Relaxed structures: Mg(0001) on ZrN(001) (rock salt structure)

The metal film is strained to fit the substrate, and the learned potential PET-MAD placed it. DFT then relaxed the substrate's upper half and the film's two nearest planes, with the rest of the film rigid.

The interface (48 Mg, 40 N and 40 Zr atoms), relaxed in r2SCAN+rVV10:
128
Lattice="-6.4731 6.4731 0 -9.7096 -6.4731 0 0 0 28.3956" pbc="T T F"
N -9.709 -3.237 5.5
N -6.473 -3.237 5.5
N -12.946 0 5.5
N -9.709 0 5.5
N -6.473 -0.001 5.5
N -3.236 0 5.5
N 0 -0.001 5.5
N -9.709 3.236 5.5
N -6.473 3.236 5.5
N -3.236 3.236 5.5
Zr -8.091 -4.855 5.649
Zr -11.328 -1.619 5.649
Zr -8.091 -1.619 5.649
Zr -4.855 -1.618 5.649
Zr -11.328 1.618 5.649
Zr -8.091 1.618 5.649
Zr -4.855 1.618 5.649
Zr -1.618 1.618 5.649
Zr -8.091 4.854 5.649
Zr -4.855 4.854 5.649
N -8.091 -4.855 7.828
Zr -9.71 -3.236 7.828
Zr -6.473 -3.236 7.828
N -11.328 -1.618 7.828
N -8.091 -1.618 7.828
N -4.855 -1.618 7.828
Zr -12.946 0 7.828
Zr -9.71 0 7.828
Zr -6.473 0 7.828
Zr -3.236 0 7.828
Zr 0 0 7.828
N -11.328 1.618 7.828
N -8.091 1.618 7.828
N -4.855 1.618 7.828
N -1.618 1.618 7.828
Zr -9.71 3.237 7.828
Zr -6.473 3.236 7.828
Zr -3.236 3.236 7.828
N -8.091 4.855 7.828
N -4.855 4.855 7.828
Zr -8.091 -4.865 10.104
N -9.708 -3.242 10.142
Zr -11.324 -1.616 10.099
Zr -8.086 -1.62 10.099
Zr -4.842 -1.619 10.118
N -12.941 0.001 10.146
Zr -11.319 1.626 10.11
Zr -8.087 1.627 10.112
Zr -4.848 1.619 10.109
Zr -1.617 1.606 10.109
Zr -8.091 4.849 10.089
Zr -4.859 4.853 10.112
N -12.939 -3.236 10.155
N -6.47 -3.239 10.159
N -9.704 0.002 10.162
N -6.468 0 10.153
N -3.232 -0.003 10.174
N -9.705 3.237 10.204
N -6.469 3.238 10.175
N -6.473 6.468 10.196
N -8.095 -4.864 12.348
N -11.31 -1.616 12.329
N -8.094 -1.634 12.338
N -8.089 4.852 12.328
N -11.319 -4.854 12.375
Zr -12.921 -3.224 12.383
Zr -9.699 -3.246 12.369
Zr -6.476 -3.244 12.385
N -14.55 -1.618 12.382
N -4.857 -1.619 12.391
Zr -12.947 -0.001 12.375
Zr -9.697 0 12.393
Zr -6.48 0.002 12.372
Zr -3.221 0.002 12.422
N -11.319 1.626 12.38
N -8.084 1.613 12.398
N -4.835 1.626 12.393
Zr -6.466 3.238 12.422
Zr -6.495 6.443 12.445
Zr -9.679 3.247 12.474
Mg -11.233 -1.546 14.639
Mg -8.111 -4.876 14.684
Mg -8.174 -1.812 14.701
Mg -14.229 -1.482 14.733
Mg -5.18 -1.499 14.66
Mg -11.561 1.445 14.679
Mg -4.769 1.718 14.734
Mg -11.17 -4.507 14.753
Mg -7.966 1.17 14.809
Mg -2.632 -0.437 15.543
Mg -6.97 3.892 15.474
Mg -9.721 3.184 15.766
Mg -6.126 -3.028 17.378
Mg -13.457 0.318 17.526
Mg -5.365 0.279 17.541
Mg -9.135 -3.929 17.594
Mg -4.676 3.599 17.648
Mg -6.697 5.932 17.618
Mg -8.297 -0.827 17.71
Mg -11.352 -1.867 17.75
Mg -10.534 1.218 17.78
Mg -2.455 1.523 17.794
Mg -7.607 2.331 17.86
Mg -3.152 -1.761 18.067
Mg -8.884 -5.791 20.326
Mg -11.041 -3.634 20.326
Mg -8.074 -2.555 20.326
Mg -13.199 -1.476 20.326
Mg -5.108 -1.476 20.326
Mg -10.232 -0.397 20.326
Mg -2.141 -0.397 20.326
Mg -7.265 0.682 20.326
Mg -12.39 1.761 20.326
Mg -4.299 1.761 20.326
Mg -9.423 2.839 20.326
Mg -6.456 3.918 20.326
Mg -9.333 -3.993 22.889
Mg -6.366 -2.914 22.889
Mg -11.491 -1.836 22.889
Mg -3.399 -1.836 22.889
Mg -8.524 -0.757 22.889
Mg -13.648 0.322 22.889
Mg -5.557 0.322 22.889
Mg -10.682 1.401 22.889
Mg -2.59 1.401 22.889
Mg -7.715 2.48 22.889
Mg -4.748 3.559 22.889
Mg -6.906 5.716 22.889

The strained film alone (48 Mg atoms), relaxed in r2SCAN+rVV10:
48
Lattice="-6.4731 6.4731 0 -9.7096 -6.4731 0 0 0 28.3956" pbc="T T F"
Mg -8.852 -5.774 15.12
Mg -10.997 -3.622 15.126
Mg -8.037 -2.545 15.129
Mg -5.09 -1.45 15.125
Mg -10.194 -0.39 15.103
Mg -2.141 -0.396 15.141
Mg -7.245 0.694 15.114
Mg -12.365 1.782 15.111
Mg -4.261 1.787 15.099
Mg -9.406 2.853 15.135
Mg -6.439 3.926 15.123
Mg -13.165 -1.459 15.157
Mg -9.122 -4.001 17.728
Mg -6.153 -2.926 17.736
Mg -11.285 -1.844 17.72
Mg -3.19 -1.846 17.737
Mg -8.316 -0.77 17.733
Mg -13.442 0.313 17.733
Mg -5.348 0.308 17.694
Mg -10.474 1.382 17.723
Mg -2.372 1.389 17.73
Mg -7.507 2.464 17.728
Mg -4.539 3.541 17.74
Mg -6.694 5.701 17.723
Mg -8.884 -5.791 20.326
Mg -11.041 -3.634 20.326
Mg -8.074 -2.555 20.326
Mg -13.199 -1.476 20.326
Mg -5.108 -1.476 20.326
Mg -10.232 -0.397 20.326
Mg -2.141 -0.397 20.326
Mg -7.265 0.682 20.326
Mg -12.39 1.761 20.326
Mg -4.299 1.761 20.326
Mg -9.423 2.839 20.326
Mg -6.456 3.918 20.326
Mg -9.333 -3.993 22.889
Mg -6.366 -2.914 22.889
Mg -11.491 -1.836 22.889
Mg -3.399 -1.836 22.889
Mg -8.524 -0.757 22.889
Mg -13.648 0.322 22.889
Mg -5.557 0.322 22.889
Mg -10.682 1.401 22.889
Mg -2.59 1.401 22.889
Mg -7.715 2.48 22.889
Mg -4.748 3.559 22.889
Mg -6.906 5.716 22.889

The substrate's slab alone (40 N and 40 Zr atoms), relaxed in r2SCAN+rVV10:
80
Lattice="-6.4731 6.4731 0 -9.7096 -6.4731 0 0 0 28.3956" pbc="T T F"
N -9.709 -3.237 5.5
N -6.473 -3.237 5.5
N -12.946 0 5.5
N -9.709 0 5.5
N -6.473 -0.001 5.5
N -3.236 0 5.5
N 0 -0.001 5.5
N -9.709 3.236 5.5
N -6.473 3.236 5.5
N -3.236 3.236 5.5
Zr -8.091 -4.855 5.649
Zr -11.328 -1.619 5.649
Zr -8.091 -1.619 5.649
Zr -4.855 -1.618 5.649
Zr -11.328 1.618 5.649
Zr -8.091 1.618 5.649
Zr -4.855 1.618 5.649
Zr -1.618 1.618 5.649
Zr -8.091 4.854 5.649
Zr -4.855 4.854 5.649
N -8.091 -4.855 7.828
Zr -9.71 -3.236 7.828
Zr -6.473 -3.236 7.828
N -11.328 -1.618 7.828
N -8.091 -1.618 7.828
N -4.855 -1.618 7.828
Zr -12.946 0 7.828
Zr -9.71 0 7.828
Zr -6.473 0 7.828
Zr -3.236 0 7.828
Zr 0 0 7.828
N -11.328 1.618 7.828
N -8.091 1.618 7.828
N -4.855 1.618 7.828
N -1.618 1.618 7.828
Zr -9.71 3.237 7.828
Zr -6.473 3.236 7.828
Zr -3.236 3.236 7.828
N -8.091 4.855 7.828
N -4.855 4.855 7.828
Zr -8.092 -4.856 10.094
N -9.71 -3.237 10.142
N -6.474 -3.237 10.142
Zr -11.329 -1.619 10.094
Zr -8.092 -1.619 10.094
Zr -4.856 -1.619 10.094
N -12.947 -0.001 10.142
N -9.71 -0.001 10.142
N -6.474 -0.001 10.142
N -3.237 -0.001 10.142
N -0.001 -0.001 10.142
Zr -11.329 1.617 10.094
Zr -8.092 1.617 10.094
Zr -4.856 1.617 10.094
Zr -1.619 1.617 10.094
N -9.71 3.236 10.142
N -6.474 3.236 10.142
N -3.237 3.236 10.142
Zr -8.092 4.854 10.094
Zr -4.856 4.854 10.094
Zr -9.71 -3.238 12.293
Zr -6.474 -3.238 12.293
Zr -12.947 -0.001 12.293
Zr -9.71 -0.001 12.293
Zr -6.474 -0.001 12.293
Zr -3.237 -0.001 12.293
Zr -0.001 -0.001 12.293
Zr -9.71 3.235 12.293
Zr -6.474 3.235 12.293
Zr -3.237 3.235 12.293
N -8.093 -4.856 12.439
N -11.329 -1.62 12.439
N -8.093 -1.62 12.439
N -4.856 -1.62 12.439
N -11.329 1.617 12.439
N -8.093 1.617 12.439
N -4.856 1.617 12.439
N -1.62 1.617 12.439
N -8.093 4.853 12.439
N -4.856 4.853 12.439

The strained film alone (48 Mg atoms), relaxed in r2SCAN+rVV10:
48
Lattice="-6.4731 6.4731 0 -9.7096 -6.4731 0 0 0 28.3956" pbc="T T F"
Mg -9.044 -5.876 14.617
Mg -11.202 -3.718 14.617
Mg -8.235 -2.639 14.617
Mg -13.359 -1.561 14.617
Mg -5.268 -1.561 14.617
Mg -10.392 -0.482 14.617
Mg -2.301 -0.482 14.617
Mg -7.426 0.597 14.617
Mg -12.55 1.676 14.617
Mg -4.459 1.676 14.617
Mg -9.583 2.755 14.617
Mg -6.617 3.834 14.617
Mg -9.247 -4.095 17.23
Mg -6.28 -3.016 17.23
Mg -11.405 -1.937 17.23
Mg -3.313 -1.937 17.23
Mg -8.438 -0.858 17.23
Mg -13.562 0.221 17.23
Mg -5.471 0.221 17.23
Mg -10.595 1.299 17.23
Mg -2.504 1.299 17.23
Mg -7.629 2.378 17.23
Mg -4.662 3.457 17.23
Mg -6.819 5.615 17.23
Mg -8.994 -5.885 19.841
Mg -11.151 -3.727 19.841
Mg -8.185 -2.648 19.841
Mg -13.309 -1.569 19.841
Mg -5.218 -1.569 19.841
Mg -10.342 -0.49 19.841
Mg -2.251 -0.49 19.841
Mg -7.375 0.588 19.841
Mg -12.5 1.667 19.841
Mg -4.409 1.667 19.841
Mg -9.533 2.746 19.841
Mg -6.566 3.825 19.841
Mg -9.443 -4.087 22.404
Mg -6.476 -3.008 22.404
Mg -11.601 -1.929 22.404
Mg -3.51 -1.929 22.404
Mg -8.634 -0.85 22.404
Mg -13.759 0.229 22.404
Mg -5.667 0.229 22.404
Mg -10.792 1.308 22.404
Mg -2.7 1.308 22.404
Mg -7.825 2.386 22.404
Mg -4.858 3.465 22.404
Mg -7.016 5.623 22.404
